Relaxed structures: P-6m2 NbN(10-10) on Fm-3m Cs2ZrCl6(100)

13 cells of NbN(10-10) on 2 of Cs2ZrCl6(100), with [1-21-2] along [001]; the film is strained by −0.4% and −2.9% in the plane and +1.0% along its normal. The learned potential PET-MAD placed the film on the substrate, for up to three pairs of terminations. DFT then relaxed up to 6 Å on each side of the interface, with the rest of the substrate held and the rest of the film rigid, and the same atoms of each slab alone.

The interface (48 Cl, 16 Cs, 65 N, 65 Nb and 8 Zr atoms), relaxed in r2SCAN+rVV10:
202
Lattice="7.2954 7.2954 0 -7.2954 7.2954 0 0 0 48" pbc="T T F"
Cl 3.64 3.64 6.763
Cl 3.64 10.936 6.763
Cs -3.661 7.294 7.003
Cs 3.635 7.294 7.003
Zr -3.645 3.646 9.257
Cl -1.909 5.397 9.274
Cl 1.902 5.39 9.282
Cl 5.387 5.397 9.274
Cl -5.385 9.187 9.287
Cl -1.909 9.186 9.276
Cl 1.91 9.187 9.287
Cl 5.386 9.186 9.276
Zr -3.645 10.941 9.257
Cl 1.902 12.685 9.282
Cl -3.642 3.646 11.734
Cl -3.642 10.942 11.734
Cs 0.006 3.647 11.861
Cs -3.646 7.293 11.916
Cs 3.65 7.293 11.916
Cs 0.006 10.942 11.861
Cl -0.002 7.291 12.02
Cl -0.002 14.587 12.02
Zr 0 0 14.495
Cl -1.75 1.75 14.495
Cl 1.75 1.75 14.495
Cl -5.546 5.546 14.495
Cl -1.75 5.546 14.495
Cl 1.75 5.546 14.495
Cl 5.546 5.546 14.495
Zr 0 7.295 14.495
Cl -1.75 9.045 14.495
Cl 1.75 9.045 14.495
Cl 0 0 16.969
Cl 0 7.295 16.969
Cs 0 3.648 17.074
Cs -3.648 7.295 17.074
Cs 3.648 7.295 17.074
Cs 0 10.943 17.074
Cl -3.648 3.648 17.179
Cl 3.648 3.648 17.179
Cl -1.898 1.898 19.653
Cl 1.898 1.898 19.653
Zr -3.648 3.648 19.653
Zr 3.648 3.648 19.653
Cl -5.398 5.397 19.653
Cl -1.898 5.397 19.653
Cl 1.898 5.397 19.653
Cl 5.397 5.397 19.653
Cl -1.898 9.193 19.653
Cl 1.898 9.193 19.653
Cl 3.64 3.642 22.127
Cl -3.645 3.657 22.126
Cs -0.002 3.658 22.228
Cs 3.634 7.296 22.245
Cs 0 10.944 22.202
Cl -0.007 0.012 22.341
Cs -3.651 7.302 22.295
Cl -0.004 7.295 22.373
Cl -1.775 12.812 24.74
Cl 1.746 5.549 24.825
Zr 0.032 7.328 24.847
Zr 7.243 7.283 24.811
Cl -1.735 9.059 24.838
Cl 1.762 9.086 24.765
Cl 5.515 9.051 24.776
Cl 1.721 12.855 24.819
Cl 1.707 1.73 24.865
Cl -1.741 5.599 24.886
Cs -0.047 3.642 27.048
Cs -0.003 10.965 27.049
Cl 7.124 7.239 27.305
Cl 0.141 7.386 27.345
N 1.225 3.44 30.238
N -1.57 4.001 30.236
N -4.387 4.559 30.244
N 4.596 5.68 30.249
N 2.354 9.058 30.247
N -0.456 9.623 30.241
N -3.256 10.178 30.245
N 0.11 12.409 30.244
N 1.791 6.238 30.257
N -1.026 6.799 30.278
N -3.821 7.369 30.26
N -6.617 7.94 30.282
N 5.162 8.497 30.253
Nb 0.668 7.929 30.847
Nb -0.452 2.314 30.895
Nb 2.913 4.563 30.875
Nb 0.106 5.128 30.892
Nb -2.699 5.685 30.877
Nb -5.504 6.247 30.874
Nb 6.281 6.808 30.853
Nb 3.474 7.368 30.868
Nb -2.138 8.491 30.875
Nb -4.941 9.052 30.881
Nb 4.037 10.174 30.872
Nb 1.233 10.735 30.894
Nb -1.579 11.298 30.89
N 0.95 2.039 32.65
N -1.856 2.599 32.644
N 1.51 4.843 32.645
N -1.296 5.403 32.648
N -4.101 5.965 32.641
N 4.877 7.088 32.634
N 2.072 7.65 32.633
N -0.734 8.212 32.636
N -3.54 8.773 32.642
N 2.633 10.455 32.644
N -0.173 11.016 32.647
N -2.978 11.578 32.644
N 0.388 13.821 32.638
Nb -0.734 0.913 33.505
Nb 2.634 3.161 33.507
Nb -0.173 3.721 33.51
Nb -2.98 4.281 33.506
Nb 3.194 5.968 33.503
Nb 0.389 6.529 33.504
Nb -2.417 7.089 33.505
Nb -5.224 7.648 33.506
Nb 3.755 8.77 33.503
Nb 0.949 9.33 33.504
Nb -1.856 9.893 33.507
Nb 1.51 12.14 33.507
Nb -1.295 12.702 33.504
N 1.23 3.441 35.228
N -1.576 4.003 35.228
N -4.382 4.564 35.228
N 4.597 5.686 35.228
N 1.791 6.247 35.228
N -1.015 6.809 35.228
N -3.821 7.37 35.228
N -6.627 7.931 35.228
N 5.158 8.492 35.228
N 2.352 9.053 35.228
N -0.454 9.615 35.228
N -3.26 10.176 35.228
N 0.108 12.42 35.228
Nb -0.453 2.316 36.096
Nb 2.914 4.561 36.096
Nb 0.108 5.122 36.096
Nb -2.698 5.683 36.096
Nb -5.504 6.244 36.096
Nb 6.281 6.805 36.096
Nb 3.475 7.366 36.096
Nb 0.669 7.928 36.096
Nb -2.137 8.489 36.096
Nb -4.943 9.05 36.096
Nb 4.036 10.172 36.096
Nb 1.23 10.733 36.096
Nb -1.576 11.295 36.096
N 0.948 2.033 37.807
N -1.857 2.594 37.807
N 1.51 4.839 37.807
N -1.296 5.4 37.807
N -4.102 5.961 37.807
N 4.877 7.083 37.807
N 2.071 7.644 37.807
N -0.735 8.206 37.807
N -3.541 8.767 37.807
N 2.632 10.45 37.807
N -0.174 11.012 37.807
N -2.98 11.573 37.807
N 0.387 13.817 37.807
Nb -0.735 0.91 38.682
Nb 2.632 3.155 38.682
Nb -0.174 3.716 38.682
Nb -2.979 4.277 38.682
Nb 3.194 5.961 38.682
Nb 0.388 6.522 38.682
Nb -2.418 7.083 38.682
Nb -5.224 7.644 38.682
Nb 3.755 8.767 38.682
Nb 0.949 9.328 38.682
Nb -1.857 9.889 38.682
Nb 1.51 12.134 38.682
Nb -1.296 12.695 38.682
N 1.229 3.435 40.364
N -1.577 3.996 40.364
N -4.383 4.558 40.364
N 4.596 5.68 40.364
N 1.791 6.241 40.364
N -1.015 6.802 40.364
N -3.821 7.363 40.364
N -6.627 7.925 40.364
N 5.158 8.486 40.364
N 2.352 9.047 40.364
N -0.454 9.608 40.364
N -3.26 10.169 40.364
N 0.107 12.414 40.364
Nb -0.451 2.314 41.255
Nb 2.916 4.559 41.255
Nb 0.11 5.12 41.255
Nb -2.696 5.681 41.255
Nb -5.502 6.242 41.255
Nb 6.283 6.804 41.255
Nb 3.477 7.365 41.255
Nb 0.671 7.926 41.255
Nb -2.135 8.487 41.255
Nb -4.941 9.048 41.255
Nb 4.038 10.171 41.255
Nb 1.233 10.732 41.255
Nb -1.573 11.293 41.255

The strained slab of P-6m2 NbN(10-10) alone (65 N and 65 Nb atoms), relaxed in r2SCAN+rVV10:
130
Lattice="7.2954 7.2954 0 -7.2954 7.2954 0 0 0 24" pbc="T T F"
N 1.228 3.441 6.5
N -1.578 4.001 6.502
N -4.383 4.562 6.501
N 4.595 5.685 6.501
N 1.789 6.246 6.501
N -1.017 6.808 6.502
N -3.823 7.369 6.501
N -6.629 7.93 6.502
N 5.156 8.491 6.501
N 2.35 9.052 6.501
N -0.455 9.613 6.501
N -3.262 10.175 6.502
N 0.106 12.419 6.501
Nb -0.456 2.319 7.13
Nb 2.911 4.565 7.13
Nb 0.105 5.126 7.13
Nb -2.701 5.687 7.13
Nb -5.507 6.248 7.13
Nb 6.278 6.809 7.13
Nb 3.472 7.371 7.13
Nb 0.666 7.932 7.13
Nb -2.14 8.493 7.13
Nb -4.946 9.054 7.13
Nb 4.033 10.177 7.13
Nb 1.227 10.737 7.13
Nb -1.579 11.299 7.13
N 0.95 2.04 8.897
N -1.855 2.601 8.897
N 1.512 4.846 8.897
N -1.294 5.407 8.896
N -4.1 5.968 8.897
N 4.879 7.091 8.897
N 2.073 7.652 8.897
N -0.733 8.213 8.897
N -3.539 8.774 8.897
N 2.634 10.458 8.897
N -0.172 11.019 8.897
N -2.978 11.58 8.896
N 0.389 13.825 8.897
Nb -0.732 0.916 9.757
Nb 2.635 3.161 9.758
Nb -0.171 3.722 9.758
Nb -2.977 4.283 9.758
Nb 3.196 5.967 9.758
Nb 0.39 6.528 9.758
Nb -2.416 7.089 9.758
Nb -5.222 7.65 9.757
Nb 3.758 8.773 9.758
Nb 0.952 9.334 9.758
Nb -1.854 9.895 9.757
Nb 1.513 12.14 9.758
Nb -1.293 12.701 9.757
N 1.232 3.446 11.473
N -1.574 4.007 11.473
N -4.38 4.569 11.473
N 4.599 5.691 11.473
N 1.793 6.252 11.473
N -1.013 6.813 11.473
N -3.819 7.374 11.473
N -6.624 7.936 11.473
N 5.16 8.497 11.473
N 2.354 9.058 11.473
N -0.451 9.619 11.473
N -3.257 10.18 11.473
N 0.11 12.425 11.473
Nb -0.451 2.32 12.341
Nb 2.916 4.565 12.341
Nb 0.11 5.126 12.341
Nb -2.696 5.687 12.341
Nb -5.502 6.249 12.341
Nb 6.283 6.81 12.341
Nb 3.477 7.371 12.341
Nb 0.671 7.932 12.341
Nb -2.135 8.493 12.341
Nb -4.941 9.055 12.341
Nb 4.038 10.177 12.341
Nb 1.232 10.738 12.341
Nb -1.574 11.299 12.341
N 0.951 2.037 14.053
N -1.855 2.598 14.053
N 1.512 4.843 14.053
N -1.294 5.404 14.053
N -4.1 5.966 14.053
N 4.879 7.088 14.053
N 2.073 7.649 14.053
N -0.733 8.21 14.053
N -3.539 8.772 14.053
N 2.634 10.455 14.053
N -0.172 11.016 14.053
N -2.978 11.577 14.053
N 0.389 13.822 14.053
Nb -0.733 0.915 14.927
Nb 2.635 3.16 14.927
Nb -0.171 3.721 14.927
Nb -2.977 4.282 14.927
Nb 3.196 5.965 14.927
Nb 0.39 6.527 14.927
Nb -2.416 7.088 14.927
Nb -5.222 7.649 14.927
Nb 3.757 8.771 14.927
Nb 0.951 9.333 14.927
Nb -1.855 9.894 14.927
Nb 1.512 12.139 14.927
Nb -1.294 12.7 14.927
N 1.232 3.44 16.609
N -1.574 4.001 16.609
N -4.38 4.562 16.609
N 4.599 5.685 16.609
N 1.793 6.246 16.609
N -1.013 6.807 16.609
N -3.819 7.368 16.609
N -6.625 7.929 16.609
N 5.16 8.491 16.609
N 2.354 9.052 16.609
N -0.452 9.613 16.609
N -3.258 10.174 16.609
N 0.109 12.419 16.609
Nb -0.449 2.319 17.5
Nb 2.918 4.564 17.5
Nb 0.112 5.125 17.5
Nb -2.694 5.686 17.5
Nb -5.5 6.247 17.5
Nb 6.285 6.808 17.5
Nb 3.479 7.369 17.5
Nb 0.674 7.931 17.5
Nb -2.132 8.492 17.5
Nb -4.938 9.053 17.5
Nb 4.041 10.175 17.5
Nb 1.235 10.737 17.5
Nb -1.571 11.298 17.5
